Relaxed structures: Pm-3m MgPd(100) on P-6m2 WC(10-10)

4 cells of MgPd(100) on 5 of WC(10-10), with [001] along [1-21-6]; the film is strained by +3.4% and +0.8% in the plane and −2.6% along its normal. The learned potential PET-MAD placed the film on the substrate, for up to three pairs of terminations. DFT then relaxed up to 6 Å on each side of the interface, with the rest of the substrate held and the rest of the film rigid, and the same atoms of each slab alone.

The interface (25 C, 16 Mg, 16 Pd and 25 W atoms), relaxed in r2SCAN+rVV10:
82
Lattice="-5.6658 2.9049 0 -2.8329 -5.8098 0 0 0 38.4" pbc="T T F"
W -5.668 -2.905 7.672
W -2.835 -2.905 7.672
W -5.668 0 7.672
W -2.835 0 7.672
W -0.002 0 7.672
C -4.253 -4.358 8.398
C -7.086 -1.453 8.398
C -4.253 -1.453 8.398
C -1.42 -1.453 8.398
C -4.253 1.452 8.398
W -2.834 -4.357 10.103
W -5.667 -1.452 10.103
W -2.834 -1.452 10.103
W -5.667 1.452 10.103
W -2.834 1.452 10.103
C -7.087 -2.905 10.959
C -4.254 -2.905 10.959
C -1.421 -2.905 10.959
C -4.254 0 10.959
C -1.421 0 10.959
W -5.666 -2.905 12.633
W -2.833 -2.905 12.633
W -5.666 0 12.633
W -2.833 0 12.633
W 0 0 12.633
C -4.249 -4.357 13.472
C -7.082 -1.452 13.472
C -4.249 -1.452 13.472
C -1.416 -1.452 13.472
C -4.249 1.452 13.472
W -5.664 -4.354 15.148
W -2.831 -4.36 15.15
W -5.663 -1.449 15.149
W -2.832 -1.449 15.149
W -5.664 1.462 15.15
C -7.079 -2.899 15.993
C -4.246 -2.901 15.988
C -1.415 -2.901 15.977
C -4.246 0.006 15.988
C -1.416 0.003 15.992
W -2.829 -5.803 17.703
W -5.663 -2.894 17.673
W -2.829 -2.911 17.655
W -5.663 0.02 17.65
W -2.828 0.003 17.674
C -4.24 -4.353 18.343
C -1.459 -1.463 18.379
C -7.029 -1.428 18.385
C -4.245 -1.442 18.398
C -4.253 1.465 18.353
Pd -2.815 -1.761 20.134
Pd -5.633 -1.033 20.149
Pd -4.333 -5.024 20.27
Pd -6.953 -3.555 20.251
Mg -2.166 -4.206 21.488
Mg -6.279 1.441 21.479
Mg -4.831 -2.888 21.698
Mg -3.617 0.119 21.684
Pd -4.209 -5.078 23.148
Pd -7.066 -3.486 23.141
Pd -2.754 -2.048 23.132
Pd -5.686 -0.703 23.133
Mg -2.115 -4.261 24.649
Mg -6.322 1.514 24.649
Mg -4.91 -2.838 24.657
Mg -3.528 0.093 24.654
Pd -4.219 -5.003 26.179
Pd -7.051 -3.551 26.179
Pd -2.802 -2.098 26.179
Pd -5.635 -0.646 26.179
Mg -2.094 -4.276 27.698
Mg -4.926 -2.824 27.698
Mg -0.677 -1.371 27.698
Mg -3.51 0.081 27.698
Pd -4.219 -5.003 29.272
Pd -7.052 -3.55 29.272
Pd -2.802 -2.098 29.272
Pd -5.635 -0.645 29.272
Mg -2.097 -4.274 30.694
Mg -4.93 -2.822 30.694
Mg -0.681 -1.369 30.694
Mg -3.513 0.083 30.694

The strained slab of Pm-3m MgPd(100) alone (16 Mg and 16 Pd atoms), relaxed in r2SCAN+rVV10:
32
Lattice="-5.6658 2.9049 0 -2.8329 -5.8098 0 0 0 24" pbc="T T F"
Pd -4.194 -4.946 6.753
Pd -7.026 -3.494 6.753
Pd -2.783 -2.05 6.754
Pd -5.612 -0.598 6.753
Mg -2.07 -4.224 8.075
Mg -4.904 -2.772 8.077
Mg -0.655 -1.32 8.067
Mg -3.487 0.134 8.069
Pd -4.195 -4.954 9.663
Pd -7.03 -3.5 9.663
Pd -2.778 -2.043 9.663
Pd -5.61 -0.591 9.663
Mg -2.071 -4.224 11.177
Mg -4.904 -2.772 11.177
Mg -0.654 -1.32 11.178
Mg -3.487 0.133 11.178
Pd -4.195 -4.951 12.7
Pd -7.028 -3.499 12.7
Pd -2.778 -2.046 12.7
Pd -5.611 -0.594 12.7
Mg -2.07 -4.224 14.22
Mg -4.902 -2.772 14.22
Mg -0.653 -1.319 14.22
Mg -3.486 0.133 14.22
Pd -4.195 -4.951 15.794
Pd -7.028 -3.498 15.794
Pd -2.779 -2.046 15.794
Pd -5.611 -0.593 15.794
Mg -2.073 -4.222 17.216
Mg -4.906 -2.77 17.216
Mg -0.657 -1.317 17.216
Mg -3.49 0.135 17.216

The interface (25 C, 16 Mg, 16 Pd and 25 W atoms), relaxed in r2SCAN+rVV10:
82
Lattice="-5.6658 2.9049 0 -2.8329 -5.8098 0 0 0 38.4" pbc="T T F"
W -5.668 -2.905 7.545
W -2.835 -2.905 7.545
W -5.668 0 7.545
W -2.835 0 7.545
W -0.002 0 7.545
C -4.253 -4.358 8.272
C -7.086 -1.453 8.272
C -4.253 -1.453 8.272
C -1.42 -1.453 8.272
C -4.253 1.452 8.272
W -2.834 -4.357 9.976
W -5.667 -1.452 9.976
W -2.834 -1.452 9.976
W -5.667 1.452 9.976
W -2.834 1.452 9.976
C -7.087 -2.905 10.832
C -4.254 -2.905 10.832
C -1.421 -2.905 10.832
C -4.254 0 10.832
C -1.421 0 10.832
W -5.666 -2.905 12.507
W -2.833 -2.905 12.507
W -5.666 0 12.507
W -2.833 0 12.507
W 0 0 12.507
C -4.249 -4.357 13.345
C -7.082 -1.452 13.345
C -4.249 -1.452 13.345
C -1.416 -1.452 13.345
C -4.249 1.452 13.345
W -2.833 -4.359 15.024
W -5.665 -1.453 15.022
W -2.833 -1.455 15.023
W -5.667 1.45 15.021
W -2.833 1.451 15.024
C -7.081 -2.906 15.853
C -4.248 -2.91 15.86
C -1.419 -2.909 15.865
C -4.247 0 15.861
C -1.42 -0.001 15.859
W -5.667 -2.901 17.535
W -5.665 -0.004 17.547
W -2.832 -0.006 17.549
W -5.666 2.894 17.527
W -2.836 -2.907 17.55
C -4.256 -1.453 18.228
C -1.408 -1.462 18.248
C -4.252 -4.368 18.321
C -7.107 -1.457 18.284
C -4.23 1.457 18.267
Mg -5.709 -3.952 20.245
Mg -2.847 -5.036 20.258
Mg -1.396 -2.276 20.325
Mg -4.299 -0.949 20.362
Pd -6.398 -1.634 21.936
Pd -2.139 -0.167 21.948
Pd -4.979 1.317 21.931
Pd -3.569 -3.047 21.958
Mg -2.855 -5.24 23.457
Mg -5.689 -3.796 23.455
Mg -1.431 -2.346 23.458
Mg -4.277 -0.873 23.464
Pd -3.565 -3.064 25.044
Pd -6.397 -1.616 25.046
Pd -2.145 -0.162 25.045
Pd -4.98 1.296 25.047
Mg -2.856 -5.244 26.574
Mg -5.688 -3.792 26.574
Mg -1.439 -2.339 26.574
Mg -4.272 -0.887 26.574
Pd -3.561 -3.064 28.066
Pd -6.394 -1.612 28.066
Pd -2.145 -0.159 28.066
Pd -4.978 1.293 28.066
Mg -2.855 -5.246 29.643
Mg -5.688 -3.793 29.643
Mg -1.439 -2.341 29.643
Mg -4.272 -0.888 29.643
Pd -3.564 -3.067 30.977
Pd -6.397 -1.614 30.977
Pd -2.148 -0.162 30.977
Pd -4.981 1.291 30.977

The strained slab of Pm-3m MgPd(100) alone (16 Mg and 16 Pd atoms), relaxed in r2SCAN+rVV10:
32
Lattice="-5.6658 2.9049 0 -2.8329 -5.8098 0 0 0 24" pbc="T T F"
Mg -2.863 -5.257 6.773
Mg -5.696 -3.804 6.773
Mg -1.446 -2.352 6.773
Mg -4.28 -0.9 6.773
Pd -3.57 -3.079 8.19
Pd -6.404 -1.627 8.19
Pd -2.155 -0.174 8.188
Pd -4.987 1.278 8.19
Mg -2.863 -5.259 9.767
Mg -5.695 -3.807 9.767
Mg -1.446 -2.354 9.767
Mg -4.279 -0.901 9.767
Pd -3.571 -3.08 11.284
Pd -6.404 -1.629 11.284
Pd -2.154 -0.176 11.284
Pd -4.987 1.277 11.284
Mg -2.863 -5.26 12.815
Mg -5.696 -3.808 12.815
Mg -1.447 -2.355 12.815
Mg -4.28 -0.902 12.815
Pd -3.569 -3.08 14.307
Pd -6.402 -1.627 14.307
Pd -2.153 -0.175 14.307
Pd -4.986 1.277 14.307
Mg -2.863 -5.261 15.884
Mg -5.696 -3.809 15.884
Mg -1.447 -2.356 15.884
Mg -4.279 -0.904 15.884
Pd -3.572 -3.082 17.218
Pd -6.405 -1.63 17.218
Pd -2.155 -0.177 17.218
Pd -4.988 1.275 17.218
